Relaxed structures: Bi2TlO4F

In Bi2TlO4F, every Tl atom was replaced by Sc or Lu. Each began in the structure of Bi2TlO4F, and the atoms and the lattice relaxed within its symmetry.

Bi2TlO4F (C2/m), relaxed in BEEF-vdW (VASP):
{"group": "C2/m", "cell": {"a": 11.069, "b": 3.545, "c": 6.937, "beta": 114.23}, "sites": [["Bi", "4i", 0.1953, 0, 0.698], ["F", "2d", 0, 0.5, 0.5], ["O", "4i", 0.1302, 0.5, 0.9714], ["O", "4i", 0.184, 0, 0.3315], ["Tl", "2a", 0, 0, 0]]}

Bi2TlO4F (C2/m), relaxed in r2SCAN+D3(BJ)-ATM (our DFT code):
{"group": "C2/m", "cell": {"a": 10.765, "b": 3.484, "c": 6.763, "beta": 113.75}, "sites": [["Bi", "4i", 0.1937, 0, 0.6977], ["F", "2d", 0, 0.5, 0.5], ["O", "4i", 0.1298, 0.5, 0.9715], ["O", "4i", 0.1833, 0, 0.332], ["Tl", "2a", 0, 0, 0]]}

Bi2ScO4F (C2/m), relaxed in PBEsol (our DFT code):
{"group": "C2/m", "cell": {"a": 10.46, "b": 3.349, "c": 6.758, "beta": 114.79}, "sites": [["Bi", "4i", 0.1961, 0, 0.7045], ["F", "2d", 0, 0.5, 0.5], ["O", "4i", 0.1176, 0.5, 0.9585], ["O", "4i", 0.1671, 0, 0.3176], ["Sc", "2a", 0, 0, 0]]}

Bi2ScO4F (C2/m), relaxed in BEEF-vdW (VASP):
{"group": "C2/m", "cell": {"a": 10.715, "b": 3.41, "c": 6.944, "beta": 115.41}, "sites": [["Bi", "4i", 0.1986, 0, 0.7057], ["F", "2d", 0, 0.5, 0.5], ["O", "4i", 0.1169, 0.5, 0.9609], ["O", "4i", 0.1681, 0, 0.3155], ["Sc", "2a", 0, 0, 0]]}

Bi2ScO4F (C2/m), relaxed in r2SCAN+D3(BJ)-ATM (our DFT code):
{"group": "C2/m", "cell": {"a": 10.473, "b": 3.361, "c": 6.78, "beta": 114.94}, "sites": [["Bi", "4i", 0.1968, 0, 0.7043], ["F", "2d", 0, 0.5, 0.5], ["O", "4i", 0.1182, 0.5, 0.9611], ["O", "4i", 0.1684, 0, 0.3181], ["Sc", "2a", 0, 0, 0]]}

Bi2LuO4F (C2/m), relaxed in PBEsol (our DFT code):
{"group": "C2/m", "cell": {"a": 10.736, "b": 3.434, "c": 6.747, "beta": 114.42}, "sites": [["Bi", "4i", 0.1957, 0, 0.7013], ["F", "2d", 0, 0.5, 0.5], ["Lu", "2a", 0, 0, 0], ["O", "4i", 0.1233, 0.5, 0.9629], ["O", "4i", 0.176, 0, 0.3261]]}

Bi2LuO4F (C2/m), relaxed in BEEF-vdW (VASP):
{"group": "C2/m", "cell": {"a": 11.023, "b": 3.5, "c": 6.927, "beta": 115.03}, "sites": [["Bi", "4i", 0.1985, 0, 0.7018], ["F", "2d", 0, 0.5, 0.5], ["Lu", "2a", 0, 0, 0], ["O", "4i", 0.1226, 0.5, 0.9663], ["O", "4i", 0.1769, 0, 0.3251]]}

Bi2LuO4F (C2/m), relaxed in r2SCAN+D3(BJ)-ATM (our DFT code):
{"group": "C2/m", "cell": {"a": 10.742, "b": 3.449, "c": 6.759, "beta": 114.51}, "sites": [["Bi", "4i", 0.1965, 0, 0.701], ["F", "2d", 0, 0.5, 0.5], ["Lu", "2a", 0, 0, 0], ["O", "4i", 0.1239, 0.5, 0.9662], ["O", "4i", 0.1773, 0, 0.3268]]}

Bi2ScO4F (C2/m), held on the lattice of Bi2TlO4F, relaxed in r2SCAN (our DFT code):
{"group": "C2/m", "cell": {"a": 10.819, "b": 3.492, "c": 6.796, "beta": 113.91}, "sites": [["Bi", "4i", 0.2021, 0, 0.7051], ["F", "2d", 0, 0.5, 0.5], ["O", "4i", 0.1174, 0.5, 0.9709], ["O", "4i", 0.1724, 0, 0.3178], ["Sc", "2a", 0, 0, 0]]}

Bi2ScO4F (C2/m), held on the lattice of Bi2TlO4F, relaxed in PBEsol (our DFT code):
{"group": "C2/m", "cell": {"a": 10.772, "b": 3.475, "c": 6.752, "beta": 113.82}, "sites": [["Bi", "4i", 0.2005, 0, 0.7051], ["F", "2d", 0, 0.5, 0.5], ["O", "4i", 0.1168, 0.5, 0.967], ["O", "4i", 0.1711, 0, 0.317], ["Sc", "2a", 0, 0, 0]]}

Bi2ScO4F (C2/m), held on the lattice of Bi2TlO4F, relaxed in BEEF-vdW (VASP):
{"group": "C2/m", "cell": {"a": 11.068, "b": 3.545, "c": 6.936, "beta": 114.22}, "sites": [["Bi", "4i", 0.2039, 0, 0.7063], ["F", "2d", 0, 0.5, 0.5], ["O", "4i", 0.1161, 0.5, 0.9704], ["O", "4i", 0.1716, 0, 0.3154], ["Sc", "2a", 0, 0, 0]]}

Bi2ScO4F (C2/m), held on the lattice of Bi2TlO4F, relaxed in r2SCAN+D3(BJ)-ATM (our DFT code):
{"group": "C2/m", "cell": {"a": 10.765, "b": 3.484, "c": 6.763, "beta": 113.75}, "sites": [["Bi", "4i", 0.2013, 0, 0.705], ["F", "2d", 0, 0.5, 0.5], ["O", "4i", 0.1176, 0.5, 0.9694], ["O", "4i", 0.172, 0, 0.3178], ["Sc", "2a", 0, 0, 0]]}
